Relaxed surfaces of V5B6 (I41/amd)

Miller indices refer to the conventional cell with roughly a = 3.0 Å, c = 42.4 Å. A slab's termination, or an adsorbate's site, needn't be the most stable one. Unless it was free, the lattice is the bulk crystal's, which may come from another functional.

A (114) slab (60 B and 50 V atoms), relaxed in r2SCAN:
110
Lattice="4.2299 0 0 2.1149 21.6104 0 0 0 25.2628" pbc="T T F"
B 3.203 2.01 7.352
V 1.023 2.642 7.524
V 3.225 4.169 7.82
B 1.072 4.827 7.905
B 4.202 20.754 7.872
B 2.105 0.819 7.971
V 4.232 0.044 8.102
B 3.164 16.758 8.125
B 4.195 12.651 8.35
V 5.235 17.359 8.265
V 2.138 13.264 8.492
B 5.318 19.633 8.471
V 3.196 18.963 8.582
B 1.083 9.764 8.847
V 4.202 14.849 8.826
B 2.088 15.524 8.758
B 5.292 11.446 8.946
B 2.142 5.733 8.96
V 3.165 10.667 9.074
V 4.261 6.314 9.246
B 1.076 1.533 9.387
V 3.18 2.218 9.54
V 2.092 7.972 9.547
B 4.205 8.629 9.457
V 1.063 3.802 9.839
B 2.105 20.338 9.859
B 3.177 4.501 9.953
B 5.279 16.279 10.142
V 4.232 21.199 10.084
B 4.23 0.42 10.249
V 3.159 16.961 10.294
B 2.097 12.15 10.364
V 4.226 12.832 10.523
V 5.273 18.567 10.586
B 3.165 19.239 10.743
B 3.183 9.337 10.832
V 2.116 14.432 10.818
B 4.226 15.107 10.987
V 1.059 10.199 11.058
B 4.232 5.263 11.171
B 3.174 11.035 11.219
V 2.115 5.947 11.276
B 3.178 1.13 11.48
V 1.053 1.791 11.611
V 4.238 7.564 11.567
B 2.12 8.235 11.714
V 3.178 3.401 11.898
B 1.06 4.081 12.029
B 4.229 19.935 11.969
V 2.123 20.777 12.145
B 3.17 15.871 12.222
B 2.116 0.011 12.323
V 5.283 16.547 12.357
B 4.225 11.739 12.457
V 2.12 12.401 12.588
V 3.168 18.152 12.675
B 5.292 18.814 12.806
B 1.057 8.931 12.94
V 4.235 14.006 12.906
B 2.117 14.682 13.041
V 3.164 9.775 13.118
B 2.112 4.862 13.234
B 1.059 10.618 13.294
V 4.224 5.541 13.365
B 1.052 0.707 13.549
V 3.164 1.378 13.695
V 2.119 7.151 13.652
B 4.225 7.812 13.782
V 1.057 2.995 13.986
B 2.113 19.518 14.044
B 3.17 3.68 14.091
V 4.229 20.354 14.205
B 5.291 15.446 14.276
V 3.171 16.121 14.444
B 2.104 21.216 14.43
B 2.122 11.314 14.52
V 4.244 11.986 14.677
V 5.292 17.721 14.74
B 3.19 18.402 14.899
B 3.172 8.523 15.014
V 2.128 13.592 14.968
B 4.238 14.273 15.121
V 1.055 9.354 15.179
B 4.225 4.442 15.31
V 2.109 5.141 15.424
B 3.182 10.214 15.404
V 1.081 0.971 15.716
V 4.223 6.724 15.722
B 3.198 0.313 15.805
B 2.096 7.41 15.875
V 3.141 2.628 16.017
V 2.122 19.886 16.188
B 1.031 3.209 16.303
B 4.225 19.107 16.317
V 5.315 15.704 16.437
B 4.205 20.789 16.416
B 3.199 15.029 16.504
V 2.091 11.59 16.681
B 4.199 10.92 16.792
V 3.149 17.288 16.771
B 5.322 17.902 16.913
V 4.282 13.194 16.998
B 2.123 13.795 17.138
V 3.17 8.898 17.161
B 1.067 8.124 17.292
B 2.1 4.116 17.358
V 4.178 4.774 17.443
B 1.085 9.798 17.39
V 2.149 6.3 17.739
B 4.199 6.932 17.91
